Relaxed surfaces of Rb2K4Mg3Si3Te6Se6 (C2)

Miller indices refer to the conventional cell with roughly a = 7.4 Å, b = 35.1 Å, c = 6.5 Å, beta = 115.9°. A slab's termination, or an adsorbate's site, needn't be the most stable one. Unless it was free, the lattice is the bulk crystal's, which may come from another functional.

A (100) slab (12 K, 9 Mg, 6 Rb, 18 Se, 9 Si and 18 Te atoms), relaxed in r2SCAN+rVV10:
72
Lattice="6.362 0 0 0 35.7072 0 0 0 26.148" pbc="T T F"
Te 2.27 1.313 7.927
Te 2.135 13.133 7.92
Te 2.003 25.162 7.936
Se 4.781 10.266 8.586
Se 4.637 22.274 8.567
Se 4.908 34.104 8.584
Mg 0.336 0.035 9.378
Mg 0.207 11.895 9.409
Mg 0.079 23.886 9.405
Si 3.396 11.748 9.598
Si 3.264 23.754 9.6
K 3.338 27.938 9.619
Si 3.524 35.597 9.579
K 3.496 4.145 9.691
Rb 3.368 16.082 9.694
Rb 0.509 19.919 9.659
K 0.475 8.031 9.886
K 0.501 31.846 9.959
Te 4.925 1.451 11.005
Se 1.891 10.713 11.001
Se 1.765 22.707 10.994
Se 2.017 34.536 10.96
Te 4.798 13.274 11.065
Te 4.685 25.268 11.055
Te 3.795 7.41 11.523
Te 3.796 19.381 11.549
Te 3.794 31.084 11.52
Se 0.218 4.722 11.763
Se 0.213 16.62 11.796
Se 0.219 28.401 11.76
Rb 1.942 1.623 13.074
Si 5.123 5.908 13.074
Mg 1.942 6.064 13.074
K 5.123 10.427 13.074
K 1.942 13.396 13.074
Si 5.123 17.851 13.074
Mg 1.942 18.005 13.074
K 5.123 22.408 13.074
K 1.942 25.379 13.074
Si 5.123 29.577 13.074
Mg 1.942 29.729 13.074
Rb 5.123 34.212 13.074
Se 3.667 4.722 14.385
Se 3.672 16.62 14.352
Se 3.666 28.401 14.388
Te 0.09 7.41 14.625
Te 0.089 19.381 14.599
Te 0.091 31.084 14.628
Te 5.321 1.451 15.143
Se 1.994 10.713 15.147
Te 5.449 13.274 15.083
Te 5.562 25.268 15.093
Se 2.12 22.707 15.154
Se 1.868 34.536 15.188
K 3.384 31.846 16.189
K 3.41 8.031 16.262
K 0.389 4.145 16.457
Rb 0.517 16.082 16.454
Rb 3.376 19.919 16.489
Si 0.621 23.754 16.548
K 0.547 27.938 16.529
Si 0.489 11.748 16.55
Si 0.361 35.597 16.569
Mg 3.678 11.895 16.739
Mg 3.806 23.886 16.743
Mg 3.549 0.035 16.77
Se 5.466 10.266 17.562
Se 5.61 22.274 17.581
Se 5.339 34.104 17.564
Te 1.615 1.313 18.221
Te 1.749 13.133 18.228
Te 1.882 25.162 18.212
